Relaxed structures from a DFT study of an adlayer of atomic Zn on Cu(111)

They can include metastable forms and reference structures, such as a clean host or a free molecule. Learned potentials proposed many of the starting structures, and made any amorphous part.

A slab (Cu64Zn), relaxed in rev-vdW-DF2 with the first 32 atoms held:
65
Lattice="10.2041 0 0 -5.102 8.837 0 0 0 22.5" pbc="T T F"
Cu 1.276 0.736 6
Cu 3.826 0.736 6
Cu 6.378 0.736 6
Cu 8.929 0.736 6
Cu 0 2.946 6
Cu 2.551 2.946 6
Cu 5.102 2.946 6
Cu 7.653 2.946 6
Cu -1.276 5.155 6
Cu 1.275 5.155 6
Cu 3.826 5.155 6
Cu 6.378 5.155 6
Cu -2.551 7.364 6
Cu 0 7.364 6
Cu 2.551 7.364 6
Cu 5.102 7.364 6
Cu 0 0 8.083
Cu 2.551 0 8.083
Cu 5.102 0 8.083
Cu 7.653 0 8.083
Cu -1.276 2.209 8.083
Cu 1.275 2.209 8.083
Cu 3.826 2.209 8.083
Cu 6.378 2.209 8.083
Cu -2.551 4.418 8.083
Cu 0 4.418 8.083
Cu 2.551 4.418 8.083
Cu 5.102 4.418 8.083
Cu -3.827 6.628 8.083
Cu -1.276 6.628 8.083
Cu 1.276 6.628 8.083
Cu 3.826 6.628 8.083
Cu 5.07 5.91 10.13
Cu -0.032 1.492 10.152
Cu 2.519 1.491 10.15
Cu 5.068 1.49 10.151
Cu 7.62 1.491 10.15
Cu -1.308 3.701 10.151
Cu 1.243 3.7 10.152
Cu 3.796 3.701 10.152
Cu 6.341 3.701 10.152
Cu -2.586 5.914 10.152
Cu -0.032 5.911 10.15
Cu 2.521 5.911 10.151
Cu -3.858 8.117 10.152
Cu -1.308 8.121 10.151
Cu 1.243 8.119 10.152
Cu 3.794 8.116 10.151
Cu 1.239 0.767 12.216
Cu 3.788 0.758 12.216
Cu 6.337 0.758 12.212
Cu 8.887 0.766 12.214
Cu -0.039 2.968 12.215
Cu 2.507 2.962 12.216
Cu 5.062 2.965 12.221
Cu 7.619 2.963 12.213
Cu -1.308 5.176 12.213
Cu 1.229 5.176 12.214
Cu 3.762 5.16 12.203
Cu 6.362 5.164 12.205
Cu -2.588 7.389 12.221
Cu -0.039 7.388 12.212
Cu 2.511 7.387 12.221
Cu 5.066 7.417 12.203
Zn 5.052 5.918 14.163

A slab (Cu64Zn), relaxed in rev-vdW-DF2 with the first 32 atoms held:
65
Lattice="10.2041 0 0 -5.102 8.837 0 0 0 22.5" pbc="T T F"
Cu 1.276 0.736 6
Cu 3.826 0.736 6
Cu 6.378 0.736 6
Cu 8.929 0.736 6
Cu 0 2.946 6
Cu 2.551 2.946 6
Cu 5.102 2.946 6
Cu 7.653 2.946 6
Cu -1.276 5.155 6
Cu 1.275 5.155 6
Cu 3.826 5.155 6
Cu 6.378 5.155 6
Cu -2.551 7.364 6
Cu 0 7.364 6
Cu 2.551 7.364 6
Cu 5.102 7.364 6
Cu 0 0 8.083
Cu 2.551 0 8.083
Cu 5.102 0 8.083
Cu 7.653 0 8.083
Cu -1.276 2.209 8.083
Cu 1.275 2.209 8.083
Cu 3.826 2.209 8.083
Cu 6.378 2.209 8.083
Cu -2.551 4.418 8.083
Cu 0 4.418 8.083
Cu 2.551 4.418 8.083
Cu 5.102 4.418 8.083
Cu -3.827 6.628 8.083
Cu -1.276 6.628 8.083
Cu 1.276 6.628 8.083
Cu 3.826 6.628 8.083
Cu -0.025 1.488 10.144
Cu 2.522 1.49 10.143
Cu -1.302 3.697 10.148
Cu 1.25 3.696 10.144
Cu 3.799 3.699 10.148
Cu 6.351 3.699 10.148
Cu -2.579 5.906 10.148
Cu 5.074 5.907 10.146
Cu -3.855 8.116 10.148
Cu 5.074 1.488 10.155
Cu 7.628 1.488 10.153
Cu -0.026 5.905 10.153
Cu 2.524 5.907 10.155
Cu -1.303 8.117 10.155
Cu 1.249 8.116 10.153
Cu 3.799 8.116 10.155
Cu 1.244 0.724 12.203
Cu 3.799 0.752 12.225
Cu 6.348 0.753 12.215
Cu 8.896 0.752 12.223
Cu -0.052 2.976 12.205
Cu 2.546 2.979 12.203
Cu 5.079 2.965 12.213
Cu 7.617 2.965 12.211
Cu -1.31 5.177 12.211
Cu 1.246 5.176 12.223
Cu 3.802 5.178 12.215
Cu 6.347 5.173 12.212
Cu -2.579 7.375 12.213
Cu -0.029 7.382 12.215
Cu 2.519 7.383 12.218
Cu 5.07 7.374 12.215
Zn 1.255 2.22 14.159

A slab (Cu64Zn), relaxed in rev-vdW-DF2 with the first 32 atoms held:
65
Lattice="10.2041 0 0 -5.102 8.837 0 0 0 22.5" pbc="T T F"
Cu 1.276 0.736 6
Cu 3.826 0.736 6
Cu 6.378 0.736 6
Cu 8.929 0.736 6
Cu 0 2.946 6
Cu 2.551 2.946 6
Cu 5.102 2.946 6
Cu 7.653 2.946 6
Cu -1.276 5.155 6
Cu 1.275 5.155 6
Cu 3.826 5.155 6
Cu 6.378 5.155 6
Cu -2.551 7.364 6
Cu 0 7.364 6
Cu 2.551 7.364 6
Cu 5.102 7.364 6
Cu 0 0 8.083
Cu 2.551 0 8.083
Cu 5.102 0 8.083
Cu 7.653 0 8.083
Cu -1.276 2.209 8.083
Cu 1.275 2.209 8.083
Cu 3.826 2.209 8.083
Cu 6.378 2.209 8.083
Cu -2.551 4.418 8.083
Cu 0 4.418 8.083
Cu 2.551 4.418 8.083
Cu 5.102 4.418 8.083
Cu -3.827 6.628 8.083
Cu -1.276 6.628 8.083
Cu 1.276 6.628 8.083
Cu 3.826 6.628 8.083
Cu -0.036 1.493 10.144
Cu 7.621 1.492 10.145
Cu -1.308 3.7 10.145
Cu 1.241 3.703 10.148
Cu 3.793 3.703 10.149
Cu 6.344 3.701 10.149
Cu 2.516 5.911 10.147
Cu 5.067 5.91 10.149
Cu 3.791 8.12 10.148
Cu 2.516 1.492 10.156
Cu 5.07 1.492 10.154
Cu -2.584 5.91 10.154
Cu -0.034 5.912 10.155
Cu -3.861 8.121 10.156
Cu -1.309 8.12 10.154
Cu 1.241 8.12 10.155
Cu 8.886 0.73 12.203
Cu 1.238 0.758 12.226
Cu 3.786 0.758 12.216
Cu 6.334 0.757 12.224
Cu -0.016 2.986 12.203
Cu 2.517 2.971 12.214
Cu 5.056 2.971 12.212
Cu 7.591 2.982 12.206
Cu -1.315 5.182 12.224
Cu 1.24 5.184 12.216
Cu 3.785 5.179 12.213
Cu 6.332 5.183 12.212
Cu -2.59 7.388 12.216
Cu -0.043 7.388 12.219
Cu 2.508 7.38 12.216
Cu 5.063 7.381 12.214
Zn 8.899 2.227 14.16

A slab (Cu64Zn4), relaxed in rev-vdW-DF2 with the first 32 atoms held:
68
Lattice="10.2041 0 0 -5.102 8.837 0 0 0 22.5" pbc="T T F"
Cu 1.276 0.736 6
Cu 3.826 0.736 6
Cu 6.378 0.736 6
Cu 8.929 0.736 6
Cu 0 2.946 6
Cu 2.551 2.946 6
Cu 5.102 2.946 6
Cu 7.653 2.946 6
Cu -1.276 5.155 6
Cu 1.275 5.155 6
Cu 3.826 5.155 6
Cu 6.378 5.155 6
Cu -2.551 7.364 6
Cu 0 7.364 6
Cu 2.551 7.364 6
Cu 5.102 7.364 6
Cu 0 0 8.083
Cu 2.551 0 8.083
Cu 5.102 0 8.083
Cu 7.653 0 8.083
Cu -1.276 2.209 8.083
Cu 1.275 2.209 8.083
Cu 3.826 2.209 8.083
Cu 6.378 2.209 8.083
Cu -2.551 4.418 8.083
Cu 0 4.418 8.083
Cu 2.551 4.418 8.083
Cu 5.102 4.418 8.083
Cu -3.827 6.628 8.083
Cu -1.276 6.628 8.083
Cu 1.276 6.628 8.083
Cu 3.826 6.628 8.083
Cu 5.073 1.49 10.149
Cu 7.622 1.491 10.141
Cu 3.798 3.699 10.149
Cu 6.347 3.7 10.141
Cu 2.523 5.909 10.149
Cu 5.071 5.91 10.141
Cu 1.247 8.118 10.149
Cu 3.796 8.119 10.141
Cu -0.031 1.488 10.152
Cu 2.52 1.491 10.15
Cu -1.307 3.697 10.152
Cu 1.245 3.701 10.15
Cu -2.582 5.906 10.152
Cu -0.031 5.91 10.15
Cu -3.858 8.116 10.152
Cu -1.306 8.119 10.15
Cu 8.861 0.75 12.208
Cu 1.255 0.773 12.228
Cu 3.788 0.765 12.213
Cu 6.323 0.754 12.223
Cu -0.02 2.983 12.228
Cu 2.512 2.974 12.213
Cu 5.047 2.963 12.223
Cu 7.586 2.959 12.208
Cu -1.295 5.192 12.228
Cu 1.237 5.183 12.213
Cu 3.772 5.172 12.223
Cu 6.31 5.168 12.208
Cu -2.571 7.401 12.228
Cu -0.038 7.393 12.213
Cu 2.497 7.381 12.223
Cu 5.034 7.377 12.208
Zn 8.759 2.165 14.279
Zn 7.486 4.376 14.279
Zn 6.208 6.584 14.279
Zn 4.931 8.792 14.28

A slab (Cu64Zn4), relaxed in rev-vdW-DF2 with the first 32 atoms held:
68
Lattice="10.2041 0 0 -5.102 8.837 0 0 0 22.5" pbc="T T F"
Cu 1.276 0.736 6
Cu 3.826 0.736 6
Cu 6.378 0.736 6
Cu 8.929 0.736 6
Cu 0 2.946 6
Cu 2.551 2.946 6
Cu 5.102 2.946 6
Cu 7.653 2.946 6
Cu -1.276 5.155 6
Cu 1.275 5.155 6
Cu 3.826 5.155 6
Cu 6.378 5.155 6
Cu -2.551 7.364 6
Cu 0 7.364 6
Cu 2.551 7.364 6
Cu 5.102 7.364 6
Cu 0 0 8.083
Cu 2.551 0 8.083
Cu 5.102 0 8.083
Cu 7.653 0 8.083
Cu -1.276 2.209 8.083
Cu 1.275 2.209 8.083
Cu 3.826 2.209 8.083
Cu 6.378 2.209 8.083
Cu -2.551 4.418 8.083
Cu 0 4.418 8.083
Cu 2.551 4.418 8.083
Cu 5.102 4.418 8.083
Cu -3.827 6.628 8.083
Cu -1.276 6.628 8.083
Cu 1.276 6.628 8.083
Cu 3.826 6.628 8.083
Cu -0.03 1.492 10.142
Cu 2.521 1.492 10.142
Cu 5.072 1.492 10.142
Cu 7.623 1.492 10.142
Cu -1.307 3.697 10.149
Cu 1.244 3.698 10.149
Cu 3.795 3.698 10.149
Cu 6.346 3.698 10.149
Cu -3.857 8.117 10.149
Cu -1.306 8.117 10.149
Cu 1.245 8.117 10.149
Cu 3.796 8.117 10.149
Cu -2.583 5.908 10.152
Cu -0.032 5.908 10.152
Cu 2.519 5.908 10.152
Cu 5.07 5.908 10.152
Cu 1.231 0.74 12.208
Cu 3.781 0.741 12.208
Cu 6.332 0.741 12.208
Cu 8.883 0.74 12.208
Cu -0.045 2.996 12.229
Cu 2.506 2.997 12.228
Cu 5.057 2.997 12.228
Cu 7.608 2.996 12.229
Cu -1.32 5.185 12.215
Cu 1.231 5.185 12.215
Cu 3.782 5.186 12.215
Cu 6.333 5.185 12.215
Cu -2.596 7.377 12.222
Cu -0.046 7.377 12.222
Cu 2.505 7.377 12.222
Cu 5.057 7.377 12.222
Zn -0.044 1.346 14.286
Zn 7.61 1.346 14.286
Zn 2.507 1.355 14.284
Zn 5.059 1.356 14.284

A slab (Cu64Zn4), relaxed in rev-vdW-DF2 with the first 32 atoms held:
68
Lattice="10.2041 0 0 -5.102 8.837 0 0 0 22.5" pbc="T T F"
Cu 1.276 0.736 6
Cu 3.826 0.736 6
Cu 6.378 0.736 6
Cu 8.929 0.736 6
Cu 0 2.946 6
Cu 2.551 2.946 6
Cu 5.102 2.946 6
Cu 7.653 2.946 6
Cu -1.276 5.155 6
Cu 1.275 5.155 6
Cu 3.826 5.155 6
Cu 6.378 5.155 6
Cu -2.551 7.364 6
Cu 0 7.364 6
Cu 2.551 7.364 6
Cu 5.102 7.364 6
Cu 0 0 8.083
Cu 2.551 0 8.083
Cu 5.102 0 8.083
Cu 7.653 0 8.083
Cu -1.276 2.209 8.083
Cu 1.275 2.209 8.083
Cu 3.826 2.209 8.083
Cu 6.378 2.209 8.083
Cu -2.551 4.418 8.083
Cu 0 4.418 8.083
Cu 2.551 4.418 8.083
Cu 5.102 4.418 8.083
Cu -3.827 6.628 8.083
Cu -1.276 6.628 8.083
Cu 1.276 6.628 8.083
Cu 3.826 6.628 8.083
Cu 6.336 3.687 10.125
Cu -2.582 5.915 10.132
Cu 5.058 5.918 10.139
Cu -3.861 8.122 10.146
Cu -1.306 8.123 10.148
Cu -0.039 1.494 10.152
Cu 2.518 1.498 10.15
Cu 5.06 1.483 10.153
Cu 7.608 1.488 10.154
Cu -1.324 3.704 10.164
Cu 1.236 3.701 10.156
Cu 3.794 3.713 10.159
Cu -0.039 5.915 10.156
Cu 2.516 5.912 10.163
Cu 1.238 8.121 10.167
Cu 3.784 8.122 10.152
Cu 6.328 5.158 12.132
Cu 1.233 0.81 12.208
Cu 3.765 0.761 12.235
Cu 6.321 0.761 12.243
Cu 8.879 0.772 12.232
Cu 5.019 2.926 12.207
Cu 7.609 2.946 12.232
Cu -0.047 2.98 12.225
Cu 2.496 2.983 12.223
Cu -1.302 5.178 12.232
Cu 1.23 5.183 12.23
Cu 3.762 5.181 12.246
Cu -2.553 7.401 12.198
Cu -0.035 7.39 12.242
Cu 2.497 7.393 12.25
Cu 5.026 7.422 12.209
Zn 6.224 3.638 14.214
Zn -3.776 8.285 14.217
Zn -2.527 5.93 14.277
Zn 4.956 6.018 14.289

A slab (Cu64Zn4), relaxed in rev-vdW-DF2 with the first 32 atoms held:
68
Lattice="10.2041 0 0 -5.102 8.837 0 0 0 22.5" pbc="T T F"
Cu 1.276 0.736 6
Cu 3.826 0.736 6
Cu 6.378 0.736 6
Cu 8.929 0.736 6
Cu 0 2.946 6
Cu 2.551 2.946 6
Cu 5.102 2.946 6
Cu 7.653 2.946 6
Cu -1.276 5.155 6
Cu 1.275 5.155 6
Cu 3.826 5.155 6
Cu 6.378 5.155 6
Cu -2.551 7.364 6
Cu 0 7.364 6
Cu 2.551 7.364 6
Cu 5.102 7.364 6
Cu 0 0 8.083
Cu 2.551 0 8.083
Cu 5.102 0 8.083
Cu 7.653 0 8.083
Cu -1.276 2.209 8.083
Cu 1.275 2.209 8.083
Cu 3.826 2.209 8.083
Cu 6.378 2.209 8.083
Cu -2.551 4.418 8.083
Cu 0 4.418 8.083
Cu 2.551 4.418 8.083
Cu 5.102 4.418 8.083
Cu -3.827 6.628 8.083
Cu -1.276 6.628 8.083
Cu 1.276 6.628 8.083
Cu 3.826 6.628 8.083
Cu -0.036 1.496 10.145
Cu 5.055 1.499 10.133
Cu -1.313 3.703 10.141
Cu 1.24 3.708 10.143
Cu 6.339 3.713 10.141
Cu -1.312 8.121 10.145
Cu 1.235 8.107 10.134
Cu 3.79 8.121 10.142
Cu 2.514 1.498 10.158
Cu 7.626 1.5 10.154
Cu 3.794 3.706 10.153
Cu -2.583 5.915 10.174
Cu -0.042 5.902 10.152
Cu 2.514 5.922 10.156
Cu 5.064 5.915 10.162
Cu -3.86 8.123 10.173
Cu 6.309 0.751 12.139
Cu 1.233 0.771 12.239
Cu 3.751 0.759 12.224
Cu 8.923 0.754 12.206
Cu -0.01 3.003 12.203
Cu 2.507 2.982 12.217
Cu 5.038 2.992 12.229
Cu 7.59 3.024 12.197
Cu -1.321 5.172 12.243
Cu 1.237 5.183 12.215
Cu 3.775 5.187 12.229
Cu 6.318 5.195 12.243
Cu -0.072 7.338 12.2
Cu 2.51 7.376 12.237
Cu 5.056 7.389 12.246
Cu -2.598 7.386 12.255
Zn -1.236 2.394 14.209
Zn -0.074 8.742 14.204
Zn 6.304 2.309 14.269
Zn 2.627 8.827 14.275

A slab (Cu64Zn6), relaxed in rev-vdW-DF2 with the first 32 atoms held:
70
Lattice="10.2041 0 0 -5.102 8.837 0 0 0 22.5" pbc="T T F"
Cu 1.276 0.736 6
Cu 3.826 0.736 6
Cu 6.378 0.736 6
Cu 8.929 0.736 6
Cu 0 2.946 6
Cu 2.551 2.946 6
Cu 5.102 2.946 6
Cu 7.653 2.946 6
Cu -1.276 5.155 6
Cu 1.275 5.155 6
Cu 3.826 5.155 6
Cu 6.378 5.155 6
Cu -2.551 7.364 6
Cu 0 7.364 6
Cu 2.551 7.364 6
Cu 5.102 7.364 6
Cu 0 0 8.083
Cu 2.551 0 8.083
Cu 5.102 0 8.083
Cu 7.653 0 8.083
Cu -1.276 2.209 8.083
Cu 1.275 2.209 8.083
Cu 3.826 2.209 8.083
Cu 6.378 2.209 8.083
Cu -2.551 4.418 8.083
Cu 0 4.418 8.083
Cu 2.551 4.418 8.083
Cu 5.102 4.418 8.083
Cu -3.827 6.628 8.083
Cu -1.276 6.628 8.083
Cu 1.276 6.628 8.083
Cu 3.826 6.628 8.083
Cu -0.036 1.492 10.149
Cu 7.62 1.497 10.139
Cu -0.032 5.907 10.143
Cu 2.519 5.895 10.136
Cu 5.07 5.907 10.142
Cu 1.233 8.125 10.144
Cu 3.807 8.126 10.146
Cu 2.518 1.49 10.153
Cu 5.07 1.491 10.15
Cu -1.304 3.7 10.167
Cu 1.239 3.697 10.166
Cu 3.794 3.7 10.167
Cu 6.344 3.699 10.165
Cu -2.584 5.912 10.167
Cu -3.853 8.125 10.155
Cu -1.313 8.124 10.155
Cu 2.505 7.374 12.14
Cu 1.218 0.799 12.223
Cu 3.782 0.795 12.227
Cu 6.336 0.803 12.231
Cu 8.86 0.809 12.23
Cu -0.054 2.977 12.248
Cu 2.502 2.979 12.235
Cu 5.057 2.981 12.245
Cu 7.603 2.993 12.244
Cu -1.323 5.176 12.243
Cu 1.212 5.153 12.243
Cu 3.787 5.163 12.243
Cu 6.331 5.179 12.242
Cu -2.598 7.379 12.242
Cu -0.075 7.367 12.205
Cu 5.088 7.373 12.203
Zn -0.045 0.218 14.328
Zn 2.494 0.234 14.312
Zn 5.026 0.156 14.339
Zn 1.165 6.638 14.264
Zn 3.858 6.671 14.255
Zn 7.591 0.219 14.379

A slab (Cu64Zn6), relaxed in rev-vdW-DF2 with the first 32 atoms held:
70
Lattice="10.2041 0 0 -5.102 8.837 0 0 0 22.5" pbc="T T F"
Cu 1.276 0.736 6
Cu 3.826 0.736 6
Cu 6.378 0.736 6
Cu 8.929 0.736 6
Cu 0 2.946 6
Cu 2.551 2.946 6
Cu 5.102 2.946 6
Cu 7.653 2.946 6
Cu -1.276 5.155 6
Cu 1.275 5.155 6
Cu 3.826 5.155 6
Cu 6.378 5.155 6
Cu -2.551 7.364 6
Cu 0 7.364 6
Cu 2.551 7.364 6
Cu 5.102 7.364 6
Cu 0 0 8.083
Cu 2.551 0 8.083
Cu 5.102 0 8.083
Cu 7.653 0 8.083
Cu -1.276 2.209 8.083
Cu 1.275 2.209 8.083
Cu 3.826 2.209 8.083
Cu 6.378 2.209 8.083
Cu -2.551 4.418 8.083
Cu 0 4.418 8.083
Cu 2.551 4.418 8.083
Cu 5.102 4.418 8.083
Cu -3.827 6.628 8.083
Cu -1.276 6.628 8.083
Cu 1.276 6.628 8.083
Cu 3.826 6.628 8.083
Cu 2.52 1.49 10.149
Cu 5.07 1.491 10.143
Cu 7.615 1.492 10.148
Cu 3.795 3.7 10.149
Cu 6.352 3.702 10.148
Cu 5.071 5.904 10.148
Cu -3.853 8.121 10.148
Cu -1.306 8.113 10.149
Cu 1.24 8.124 10.149
Cu -0.024 1.493 10.152
Cu -1.305 3.697 10.157
Cu 1.243 3.7 10.152
Cu -2.584 5.91 10.16
Cu -0.028 5.91 10.157
Cu 2.521 5.902 10.152
Cu 3.799 8.116 10.157
Cu 3.781 0.729 12.208
Cu 1.231 0.763 12.225
Cu 6.33 0.763 12.23
Cu 8.881 0.796 12.209
Cu -0.05 2.984 12.239
Cu 2.483 2.985 12.205
Cu 5.085 2.988 12.208
Cu 7.614 2.984 12.239
Cu -1.32 5.18 12.22
Cu 1.217 5.178 12.239
Cu 3.781 5.18 12.225
Cu 6.346 5.182 12.231
Cu -2.591 7.378 12.231
Cu -0.053 7.378 12.239
Cu 2.474 7.374 12.209
Cu 5.083 7.375 12.202
Zn 0.034 0.083 14.286
Zn 7.518 0.076 14.314
Zn 2.414 1.452 14.293
Zn 5.139 1.45 14.318
Zn 3.776 3.81 14.293
Zn 3.771 6.554 14.286

A slab (Cu64Zn6), relaxed in rev-vdW-DF2 with the first 32 atoms held:
70
Lattice="10.2041 0 0 -5.102 8.837 0 0 0 22.5" pbc="T T F"
Cu 1.276 0.736 6
Cu 3.826 0.736 6
Cu 6.378 0.736 6
Cu 8.929 0.736 6
Cu 0 2.946 6
Cu 2.551 2.946 6
Cu 5.102 2.946 6
Cu 7.653 2.946 6
Cu -1.276 5.155 6
Cu 1.275 5.155 6
Cu 3.826 5.155 6
Cu 6.378 5.155 6
Cu -2.551 7.364 6
Cu 0 7.364 6
Cu 2.551 7.364 6
Cu 5.102 7.364 6
Cu 0 0 8.083
Cu 2.551 0 8.083
Cu 5.102 0 8.083
Cu 7.653 0 8.083
Cu -1.276 2.209 8.083
Cu 1.275 2.209 8.083
Cu 3.826 2.209 8.083
Cu 6.378 2.209 8.083
Cu -2.551 4.418 8.083
Cu 0 4.418 8.083
Cu 2.551 4.418 8.083
Cu 5.102 4.418 8.083
Cu -3.827 6.628 8.083
Cu -1.276 6.628 8.083
Cu 1.276 6.628 8.083
Cu 3.826 6.628 8.083
Cu 5.065 1.496 10.146
Cu 3.795 3.693 10.145
Cu 2.516 5.896 10.126
Cu 1.233 8.123 10.124
Cu 3.801 8.121 10.135
Cu -0.03 1.49 10.152
Cu 2.52 1.493 10.17
Cu 7.623 1.49 10.158
Cu -1.303 3.699 10.158
Cu 1.24 3.699 10.165
Cu 6.349 3.705 10.159
Cu -2.583 5.908 10.159
Cu -0.022 5.917 10.172
Cu 5.067 5.911 10.155
Cu -3.858 8.123 10.153
Cu -1.305 8.12 10.165
Cu 2.48 7.381 12.132
Cu 1.24 0.771 12.241
Cu 3.772 0.766 12.247
Cu 6.293 0.781 12.202
Cu 8.919 0.766 12.232
Cu -0.045 2.97 12.24
Cu 2.497 2.97 12.242
Cu 5.041 2.966 12.24
Cu 7.631 2.98 12.225
Cu 3.768 5.146 12.204
Cu -1.323 5.185 12.233
Cu 6.345 5.203 12.229
Cu -2.598 7.398 12.24
Cu 5.074 7.416 12.232
Cu 1.21 5.153 12.256
Cu -0.072 7.389 12.255
Zn 7.77 1.608 14.337
Zn 6.518 3.814 14.316
Zn 2.526 5.87 14.269
Zn 5.187 5.969 14.348
Zn 1.206 8.215 14.261
Zn 3.951 8.219 14.387

A slab (Cu64Zn6), relaxed in rev-vdW-DF2 with the first 32 atoms held:
70
Lattice="10.2041 0 0 -5.102 8.837 0 0 0 22.5" pbc="T T F"
Cu 1.276 0.736 6
Cu 3.826 0.736 6
Cu 6.378 0.736 6
Cu 8.929 0.736 6
Cu 0 2.946 6
Cu 2.551 2.946 6
Cu 5.102 2.946 6
Cu 7.653 2.946 6
Cu -1.276 5.155 6
Cu 1.275 5.155 6
Cu 3.826 5.155 6
Cu 6.378 5.155 6
Cu -2.551 7.364 6
Cu 0 7.364 6
Cu 2.551 7.364 6
Cu 5.102 7.364 6
Cu 0 0 8.083
Cu 2.551 0 8.083
Cu 5.102 0 8.083
Cu 7.653 0 8.083
Cu -1.276 2.209 8.083
Cu 1.275 2.209 8.083
Cu 3.826 2.209 8.083
Cu 6.378 2.209 8.083
Cu -2.551 4.418 8.083
Cu 0 4.418 8.083
Cu 2.551 4.418 8.083
Cu 5.102 4.418 8.083
Cu -3.827 6.628 8.083
Cu -1.276 6.628 8.083
Cu 1.276 6.628 8.083
Cu 3.826 6.628 8.083
Cu -0.039 1.489 10.146
Cu 2.524 1.495 10.148
Cu 5.063 1.49 10.146
Cu 7.626 1.495 10.148
Cu -2.584 5.905 10.146
Cu -0.034 5.903 10.144
Cu 2.518 5.905 10.146
Cu 5.068 5.903 10.144
Cu -1.309 8.126 10.142
Cu 3.793 8.126 10.142
Cu -1.308 3.7 10.165
Cu 1.242 3.698 10.165
Cu 3.794 3.7 10.165
Cu 6.344 3.698 10.165
Cu -3.859 8.123 10.157
Cu 1.243 8.123 10.157
Cu 1.227 0.815 12.213
Cu 3.776 0.793 12.246
Cu 6.329 0.815 12.213
Cu 8.878 0.793 12.246
Cu -0.053 2.981 12.24
Cu 2.504 2.985 12.242
Cu 5.05 2.981 12.24
Cu 7.606 2.985 12.242
Cu -1.325 5.173 12.244
Cu 1.222 5.161 12.242
Cu 3.777 5.173 12.244
Cu 6.324 5.161 12.241
Cu -2.58 7.373 12.193
Cu -0.069 7.373 12.19
Cu 2.522 7.373 12.193
Cu 5.033 7.373 12.19
Zn 1.218 6.634 14.238
Zn 6.32 6.634 14.238
Zn -0.053 0.195 14.342
Zn 2.511 0.151 14.339
Zn 5.049 0.194 14.342
Zn 7.613 0.151 14.339

A slab (Cu64Zn8), relaxed in rev-vdW-DF2 with the first 32 atoms held:
72
Lattice="10.2041 0 0 -5.102 8.837 0 0 0 22.5" pbc="T T F"
Cu 1.276 0.736 6
Cu 3.826 0.736 6
Cu 6.378 0.736 6
Cu 8.929 0.736 6
Cu 0 2.946 6
Cu 2.551 2.946 6
Cu 5.102 2.946 6
Cu 7.653 2.946 6
Cu -1.276 5.155 6
Cu 1.275 5.155 6
Cu 3.826 5.155 6
Cu 6.378 5.155 6
Cu -2.551 7.364 6
Cu 0 7.364 6
Cu 2.551 7.364 6
Cu 5.102 7.364 6
Cu 0 0 8.083
Cu 2.551 0 8.083
Cu 5.102 0 8.083
Cu 7.653 0 8.083
Cu -1.276 2.209 8.083
Cu 1.275 2.209 8.083
Cu 3.826 2.209 8.083
Cu 6.378 2.209 8.083
Cu -2.551 4.418 8.083
Cu 0 4.418 8.083
Cu 2.551 4.418 8.083
Cu 5.102 4.418 8.083
Cu -3.827 6.628 8.083
Cu -1.276 6.628 8.083
Cu 1.276 6.628 8.083
Cu 3.826 6.628 8.083
Cu -0.026 1.493 10.149
Cu 2.525 1.493 10.149
Cu 5.076 1.493 10.149
Cu 7.627 1.493 10.149
Cu -2.574 5.9 10.15
Cu -0.023 5.9 10.15
Cu 2.528 5.9 10.15
Cu 5.079 5.9 10.15
Cu -3.852 8.126 10.145
Cu -1.301 8.126 10.145
Cu 1.25 8.126 10.145
Cu 3.801 8.126 10.145
Cu -1.298 3.698 10.178
Cu 1.253 3.698 10.178
Cu 3.804 3.698 10.178
Cu 6.355 3.698 10.178
Cu 1.229 0.798 12.231
Cu 3.78 0.798 12.231
Cu 6.331 0.798 12.231
Cu 8.882 0.798 12.231
Cu -2.596 7.376 12.174
Cu -0.045 7.376 12.174
Cu 2.506 7.376 12.174
Cu 5.057 7.376 12.174
Cu -0.042 2.976 12.259
Cu 2.509 2.976 12.259
Cu 5.06 2.976 12.259
Cu 7.611 2.976 12.259
Cu -1.317 5.16 12.269
Cu 1.234 5.16 12.269
Cu 3.785 5.16 12.269
Cu 6.336 5.16 12.269
Zn -0.05 0.354 14.386
Zn 2.501 0.353 14.386
Zn 5.052 0.352 14.385
Zn 7.603 0.352 14.386
Zn -3.875 6.727 14.353
Zn -1.324 6.726 14.353
Zn 1.228 6.725 14.353
Zn 3.779 6.727 14.353

A slab (Cu64Zn8), relaxed in rev-vdW-DF2 with the first 32 atoms held:
72
Lattice="10.2041 0 0 -5.102 8.837 0 0 0 22.5" pbc="T T F"
Cu 1.276 0.736 6
Cu 3.826 0.736 6
Cu 6.378 0.736 6
Cu 8.929 0.736 6
Cu 0 2.946 6
Cu 2.551 2.946 6
Cu 5.102 2.946 6
Cu 7.653 2.946 6
Cu -1.276 5.155 6
Cu 1.275 5.155 6
Cu 3.826 5.155 6
Cu 6.378 5.155 6
Cu -2.551 7.364 6
Cu 0 7.364 6
Cu 2.551 7.364 6
Cu 5.102 7.364 6
Cu 0 0 8.083
Cu 2.551 0 8.083
Cu 5.102 0 8.083
Cu 7.653 0 8.083
Cu -1.276 2.209 8.083
Cu 1.275 2.209 8.083
Cu 3.826 2.209 8.083
Cu 6.378 2.209 8.083
Cu -2.551 4.418 8.083
Cu 0 4.418 8.083
Cu 2.551 4.418 8.083
Cu 5.102 4.418 8.083
Cu -3.827 6.628 8.083
Cu -1.276 6.628 8.083
Cu 1.276 6.628 8.083
Cu 3.826 6.628 8.083
Cu -0.024 1.501 10.129
Cu 2.527 1.501 10.129
Cu 5.078 1.501 10.129
Cu 7.629 1.501 10.129
Cu -3.852 8.112 10.148
Cu -1.301 8.112 10.148
Cu 1.25 8.112 10.148
Cu 3.801 8.112 10.148
Cu -1.302 3.694 10.183
Cu 1.249 3.694 10.183
Cu 3.8 3.694 10.183
Cu 6.351 3.694 10.183
Cu -2.573 5.903 10.162
Cu -0.022 5.903 10.162
Cu 2.529 5.903 10.162
Cu 5.08 5.903 10.162
Cu 1.231 0.779 12.171
Cu 3.783 0.779 12.171
Cu 6.333 0.779 12.171
Cu 8.884 0.779 12.171
Cu -2.598 7.362 12.224
Cu -0.047 7.362 12.224
Cu 2.504 7.362 12.224
Cu 5.055 7.362 12.224
Cu -0.047 2.99 12.28
Cu 2.504 2.99 12.28
Cu 5.055 2.99 12.28
Cu 7.606 2.99 12.28
Cu -1.322 5.178 12.258
Cu 1.229 5.178 12.258
Cu 3.78 5.177 12.258
Cu 6.331 5.178 12.258
Zn -0.044 1.397 14.356
Zn 2.507 1.396 14.356
Zn 5.058 1.396 14.355
Zn 7.609 1.397 14.356
Zn -3.872 7.754 14.389
Zn -1.321 7.753 14.389
Zn 1.23 7.753 14.389
Zn 3.781 7.754 14.388
